Relaxed structures: Pm-3m HoHg(110) on I-42d CuAlTe2(110)

8 cells of HoHg(110) on 3 of CuAlTe2(110), with [001] along [1-11]; the film is strained by +0.7% and +0.1% in the plane and −0.2% along its normal. The learned potential PET-MAD placed the film on the substrate, for up to three pairs of terminations. DFT then relaxed up to 6 Å on each side of the interface, with the rest of the substrate held and the rest of the film rigid, and the same atoms of each slab alone.

The interface (27 Al, 27 Cu, 40 Hg, 40 Ho and 54 Te atoms), relaxed in r2SCAN+rVV10:
188
Lattice="7.3394 0 0 0.1212 20.8014 0 0 0 44.8" pbc="T T F"
Te 7.248 2.566 7.226
Te 4.842 9.5 7.226
Te 2.436 16.433 7.226
Te 2.344 6.087 7.568
Te 7.277 13.021 7.568
Te 4.871 19.955 7.568
Cu 6.935 0.307 8.267
Cu 4.529 7.241 8.267
Cu 2.123 14.175 8.267
Al 1.873 3.648 8.359
Al 6.806 10.582 8.359
Al 4.4 17.515 8.359
Cu 6.497 3.397 9.52
Cu 4.091 10.33 9.52
Cu 1.685 17.264 9.52
Al 3.651 0.074 9.732
Te 6.152 5.999 9.741
Al 1.245 7.007 9.732
Te 3.746 12.933 9.741
Al 6.178 13.941 9.732
Te 1.34 19.867 9.741
Te 3.84 2.682 9.757
Te 1.434 9.616 9.757
Te 6.367 16.549 9.757
Te 0.058 2.599 11.819
Cu 2.492 3.472 11.802
Te 4.991 9.533 11.819
Cu 0.086 10.406 11.802
Te 2.585 16.466 11.819
Cu 5.019 17.339 11.802
Te 2.444 6.05 11.891
Al 4.923 6.899 11.862
Te 7.377 12.984 11.891
Al 2.517 13.833 11.862
Te 4.971 19.918 11.891
Al 7.45 20.767 11.862
Te 3.663 2.569 13.941
Te 1.257 9.503 13.941
Te 6.19 16.437 13.941
Cu 3.67 0 13.979
Al 6.136 3.467 13.979
Te 6.173 6.098 14.017
Cu 1.264 6.934 13.979
Al 3.73 10.401 13.979
Te 3.767 13.032 14.017
Cu 6.197 13.868 13.979
Al 1.324 17.334 13.979
Te 1.361 19.966 14.017
Cu 0 0 16.106
Te 7.333 2.569 16.144
Al 2.467 3.467 16.106
Te 2.504 6.098 16.068
Cu 4.933 6.934 16.106
Te 4.926 9.503 16.144
Al 0.061 10.401 16.106
Te 0.098 13.032 16.068
Cu 2.527 13.868 16.106
Te 2.52 16.437 16.144
Al 4.994 17.334 16.106
Te 5.031 19.966 16.068
Al 3.67 0 18.234
Cu 6.136 3.467 18.234
Te 6.13 6.036 18.196
Al 1.264 6.934 18.234
Cu 3.73 10.401 18.234
Te 3.724 12.97 18.196
Al 6.197 13.868 18.234
Cu 1.324 17.334 18.234
Te 1.317 19.904 18.196
Te 3.707 2.631 18.271
Te 1.301 9.565 18.271
Te 6.234 16.499 18.271
Te 0.053 2.597 20.275
Cu 2.459 3.49 20.336
Te 4.903 9.57 20.326
Cu 7.32 10.447 20.316
Te 2.665 16.492 20.26
Al 7.414 20.775 20.346
Te 2.44 6.043 20.408
Al 4.919 6.946 20.358
Te 7.361 13.019 20.445
Al 2.526 13.868 20.383
Cu 5.103 17.314 20.423
Te 4.95 19.872 20.384
Al 6.033 3.413 22.341
Te 3.59 2.518 22.412
Al 3.486 10.401 22.39
Al 1.427 17.252 22.423
Cu 3.706 20.763 22.413
Te 6.114 6.011 22.547
Cu 1.201 6.986 22.475
Te 1.019 9.557 22.507
Te 1.274 19.933 22.546
Te 3.732 13.037 22.581
Cu 6.182 13.968 22.55
Te 6.262 16.562 22.568
Te 7.313 2.501 24.495
Te 2.637 6.072 24.477
Te 2.762 16.432 24.545
Te 4.673 9.632 24.576
Te 4.679 19.999 24.637
Te 7.321 13.138 24.701
Al 6.812 18.267 24.742
Cu 7.296 20.719 24.669
Al 2.765 3.408 24.805
Cu 7.305 6.469 24.869
Al 7.312 8.916 24.945
Cu 2.707 13.678 24.923
Ho 5 7.022 26.366
Ho 5.091 12.03 26.472
Ho 5.088 1.533 26.666
Ho 4.872 17.3 26.779
Hg 6.743 4.549 26.959
Ho 1.451 12.146 27.046
Ho 1.244 17.187 27.022
Ho 1.381 1.76 27.101
Ho 1.328 6.914 27.156
Hg 6.72 14.706 27.222
Hg 7.206 19.942 27.238
Hg 3.441 4.184 27.301
Hg 3.14 9.514 27.297
Hg 3.456 14.487 27.293
Hg 3.149 19.912 27.281
Hg 7.063 9.634 27.42
Hg 6.827 12.169 29.434
Hg 6.839 1.717 29.504
Hg 6.838 6.983 29.539
Hg 3.448 12.185 29.521
Hg 3.402 1.781 29.554
Ho 1.432 4.337 29.628
Ho 5.209 4.377 29.595
Hg 3.376 6.917 29.586
Ho 5.148 9.535 29.613
Hg 3.329 17.326 29.581
Ho 5.237 19.912 29.583
Ho 1.491 14.678 29.651
Ho 5.189 14.79 29.678
Hg 7.016 17.404 29.682
Ho 1.57 19.96 29.719
Ho 1.538 9.584 29.77
Ho 1.428 1.726 32.209
Ho 5.097 1.726 32.209
Hg 3.278 4.326 32.209
Hg 6.947 4.326 32.209
Ho 1.458 6.926 32.209
Ho 5.128 6.926 32.209
Hg 3.308 9.527 32.209
Hg 6.978 9.527 32.209
Ho 1.488 12.127 32.209
Ho 5.158 12.127 32.209
Hg 3.338 14.727 32.209
Hg 7.008 14.727 32.209
Ho 1.519 17.327 32.209
Ho 5.188 17.327 32.209
Hg 3.369 19.927 32.209
Hg 7.038 19.927 32.209
Ho 1.447 4.319 34.835
Ho 5.116 4.319 34.835
Ho 1.477 9.52 34.835
Ho 5.147 9.52 34.835
Ho 1.507 14.72 34.835
Ho 5.177 14.72 34.835
Ho 1.537 19.92 34.835
Ho 5.207 19.92 34.835
Hg 3.26 1.721 34.858
Hg 6.93 1.721 34.858
Hg 3.29 6.922 34.858
Hg 6.96 6.922 34.858
Hg 3.321 12.122 34.858
Hg 6.99 12.122 34.858
Hg 3.351 17.322 34.858
Hg 7.021 17.322 34.858
Ho 1.425 1.716 37.458
Ho 5.095 1.716 37.458
Hg 3.274 4.318 37.479
Hg 6.943 4.318 37.479
Ho 1.456 6.917 37.458
Ho 5.125 6.917 37.458
Hg 3.304 9.518 37.479
Hg 6.973 9.518 37.479
Ho 1.486 12.117 37.458
Ho 5.156 12.117 37.458
Hg 3.334 14.719 37.479
Hg 7.004 14.719 37.479
Ho 1.516 17.317 37.458
Ho 5.186 17.317 37.458
Hg 3.364 19.919 37.479
Hg 7.034 19.919 37.479

The strained slab of Pm-3m HoHg(110) alone (40 Hg and 40 Ho atoms), relaxed in r2SCAN+rVV10:
80
Lattice="7.3394 0 0 0.1212 20.8014 0 0 0 24" pbc="T T F"
Ho 1.346 1.759 6.846
Ho 5.016 1.76 6.846
Ho 1.376 6.961 6.845
Ho 5.046 6.96 6.845
Ho 1.407 12.16 6.845
Ho 5.076 12.161 6.845
Ho 1.437 17.361 6.845
Ho 5.106 17.36 6.845
Hg 3.198 4.361 6.932
Hg 6.865 4.36 6.932
Hg 3.226 9.56 6.932
Hg 6.898 9.561 6.932
Hg 3.259 14.761 6.932
Hg 6.926 14.761 6.932
Hg 3.285 19.961 6.932
Hg 6.959 19.962 6.932
Hg 3.181 1.76 9.369
Hg 6.852 1.76 9.368
Ho 1.362 4.361 9.426
Ho 5.032 4.36 9.418
Hg 3.212 6.96 9.368
Hg 6.882 6.96 9.368
Ho 1.393 9.561 9.418
Ho 5.062 9.561 9.427
Hg 3.242 12.16 9.368
Hg 6.912 12.16 9.368
Ho 1.423 14.761 9.427
Ho 5.092 14.761 9.418
Hg 3.272 17.361 9.368
Hg 6.942 17.36 9.368
Ho 1.453 19.961 9.418
Ho 5.123 19.962 9.426
Ho 1.346 1.763 12.009
Ho 5.016 1.763 12.009
Hg 3.196 4.363 12.009
Hg 6.866 4.363 12.009
Ho 1.377 6.963 12.009
Ho 5.046 6.963 12.009
Hg 3.227 9.564 12.009
Hg 6.896 9.564 12.009
Ho 1.407 12.164 12.009
Ho 5.077 12.164 12.009
Hg 3.257 14.764 12.009
Hg 6.927 14.764 12.009
Ho 1.437 17.364 12.009
Ho 5.107 17.364 12.009
Hg 3.287 19.964 12.009
Hg 6.957 19.964 12.009
Ho 1.365 4.356 14.635
Ho 5.035 4.356 14.635
Ho 1.395 9.557 14.635
Ho 5.065 9.557 14.635
Ho 1.426 14.757 14.635
Ho 5.096 14.757 14.635
Ho 1.456 19.957 14.635
Ho 5.126 19.957 14.635
Hg 3.179 1.758 14.658
Hg 6.848 1.758 14.658
Hg 3.209 6.959 14.658
Hg 6.879 6.959 14.658
Hg 3.239 12.159 14.658
Hg 6.909 12.159 14.658
Hg 3.269 17.36 14.658
Hg 6.939 17.36 14.658
Ho 1.344 1.753 17.257
Ho 5.014 1.753 17.257
Hg 3.192 4.355 17.279
Hg 6.862 4.355 17.279
Ho 1.374 6.954 17.257
Ho 5.044 6.954 17.257
Hg 3.222 9.556 17.279
Hg 6.892 9.556 17.279
Ho 1.405 12.154 17.257
Ho 5.074 12.154 17.257
Hg 3.253 14.756 17.279
Hg 6.922 14.756 17.279
Ho 1.435 17.354 17.257
Ho 5.105 17.354 17.257
Hg 3.283 19.956 17.279
Hg 6.953 19.956 17.279
